Relaxed structures: Al0.625Ga0.375As0.3125P0.6875/GaAs0.5625P0.4375 on GaAs0.9375Sb0.0625(001)

Each layer is strained to the substrate's lattice, and an alloy is one quasirandom cell.

Bulk Al0.625Ga0.375As0.3125P0.6875, strained in its (001) plane (10 Al, 5 As, 6 Ga and 11 P atoms), relaxed in r2SCAN+rVV10:
32
Lattice="8.0327 0 0 0 8.0327 0 0 0 10.7143" pbc="T T T"
Ga 8.026 4.022 0.688
Ga 4.023 4.066 0.702
Al 0 8.029 0.698
Ga 4.016 7.984 0.713
P 2.011 4.032 2.015
P 6.022 4.031 2.015
P 2.011 8.018 2.014
P 6.021 8.018 2.014
Al 2.054 2.004 3.3
Al 5.98 2.009 3.29
Al 2.009 6.031 3.343
Al 6.024 6.024 3.334
As 8.027 2 4.648
P 4.023 6.03 4.65
P 8.026 6.035 4.64
P 4.024 2.001 4.653
Ga 4.019 4.02 5.961
Al 8.03 4.071 5.971
Al 4.06 8.027 5.991
Al 7.989 7.981 6.014
As 2.005 4.028 7.367
As 6.028 4.027 7.37
As 2.008 8.021 7.36
P 6.025 8.017 7.367
Al 1.961 2.005 8.748
Al 6.071 1.963 8.712
Ga 2.011 6.027 8.784
Ga 6.021 6.062 8.752
As 4.024 2.002 10.071
P 8.024 2.002 10.088
P 4.022 6.033 10.075
P 8.026 6.031 10.085

A superlattice of the two layers (15 Al, 21 As, 33 Ga and 27 P atoms), relaxed in r2SCAN:
96
Lattice="8.0327 0 0 0 8.0327 0 0 0 32.4007" pbc="T T T"
Ga 8.029 4.019 0.716
Ga 4.022 4.067 0.676
Al 0.003 8.029 0.743
Ga 4.014 7.983 0.684
P 2.026 4.03 2.019
P 6.008 4.03 2.015
P 2.029 8.02 2.023
P 6.004 8.02 2.017
Al 2.065 2.005 3.307
Al 5.969 2.011 3.294
Al 2.02 6.029 3.346
Al 6.013 6.023 3.333
As 8.026 2.001 4.639
P 8.025 6.035 4.63
P 4.024 2.001 4.666
P 4.024 6.03 4.661
Ga 4.019 4.021 5.968
Al 8.029 4.072 5.965
Al 4.06 8.026 5.998
Al 7.99 7.981 6.006
As 2.001 4.028 7.367
As 6.031 4.027 7.369
As 2.005 8.02 7.36
P 6.029 8.018 7.364
Al 1.96 2.004 8.746
Al 6.072 1.963 8.71
Ga 2.011 6.027 8.786
Ga 6.022 6.064 8.75
As 4.024 2.001 10.068
P 8.024 2 10.083
P 4.023 6.034 10.077
P 8.026 6.032 10.084
Ga 8.026 4.022 11.396
Ga 4.024 4.066 11.416
Ga 4.017 7.984 11.431
Al 8.032 8.029 11.408
P 2.008 4.032 12.725
P 6.026 4.031 12.728
P 2.005 8.018 12.725
P 6.028 8.018 12.728
Al 2.05 2.002 14.006
Al 5.985 2.009 14.002
Al 6.03 6.024 14.047
Al 2.003 6.031 14.05
P 4.02 2.004 15.341
P 4.02 6.029 15.339
As 8.03 2.004 15.36
P 8.029 6.031 15.358
Ga 4.015 4.019 16.647
Ga 0.001 4.069 16.703
Ga 4.055 8.029 16.673
Ga 7.991 7.982 16.729
As 2.026 4.032 18.084
As 6.007 4.031 18.064
As 2.024 8.018 18.077
P 6.006 8.017 18.052
Ga 6.019 1.959 19.388
Ga 5.971 6.073 19.437
Ga 2.012 2.004 19.459
Ga 2.065 6.03 19.505
As 4.041 1.999 20.831
As 8.007 2 20.824
P 4.044 6.035 20.832
As 8.01 6.033 20.823
Ga 7.974 4.019 22.222
Ga 4.073 4.069 22.179
Ga 4.065 7.982 22.198
Ga 7.981 8.03 22.234
As 2.021 4.031 23.559
P 6.009 4.029 23.564
As 2.019 8.018 23.563
P 6.011 8.021 23.568
Ga 2.062 2.003 24.938
Ga 5.975 2.009 24.862
Ga 6.02 6.024 24.899
Ga 2.01 6.03 24.984
P 8.007 6.03 26.25
P 4.042 2.001 26.254
As 8.011 2.004 26.254
P 4.04 6.031 26.252
Ga 4.032 4.019 27.544
Ga 8.019 4.071 27.592
Ga 4.072 8.029 27.582
Ga 7.976 7.98 27.619
As 2.02 8.016 28.949
As 2.025 4.032 28.952
As 6.009 4.029 28.981
P 6.011 8.016 28.975
Ga 2.009 2.006 30.328
Ga 6.023 1.96 30.313
Ga 2.062 6.026 30.377
Ga 5.973 6.068 30.358
As 4.019 2.001 31.721
As 8.031 1.996 31.728
P 4.02 6.032 31.725
As 8.031 6.036 31.726
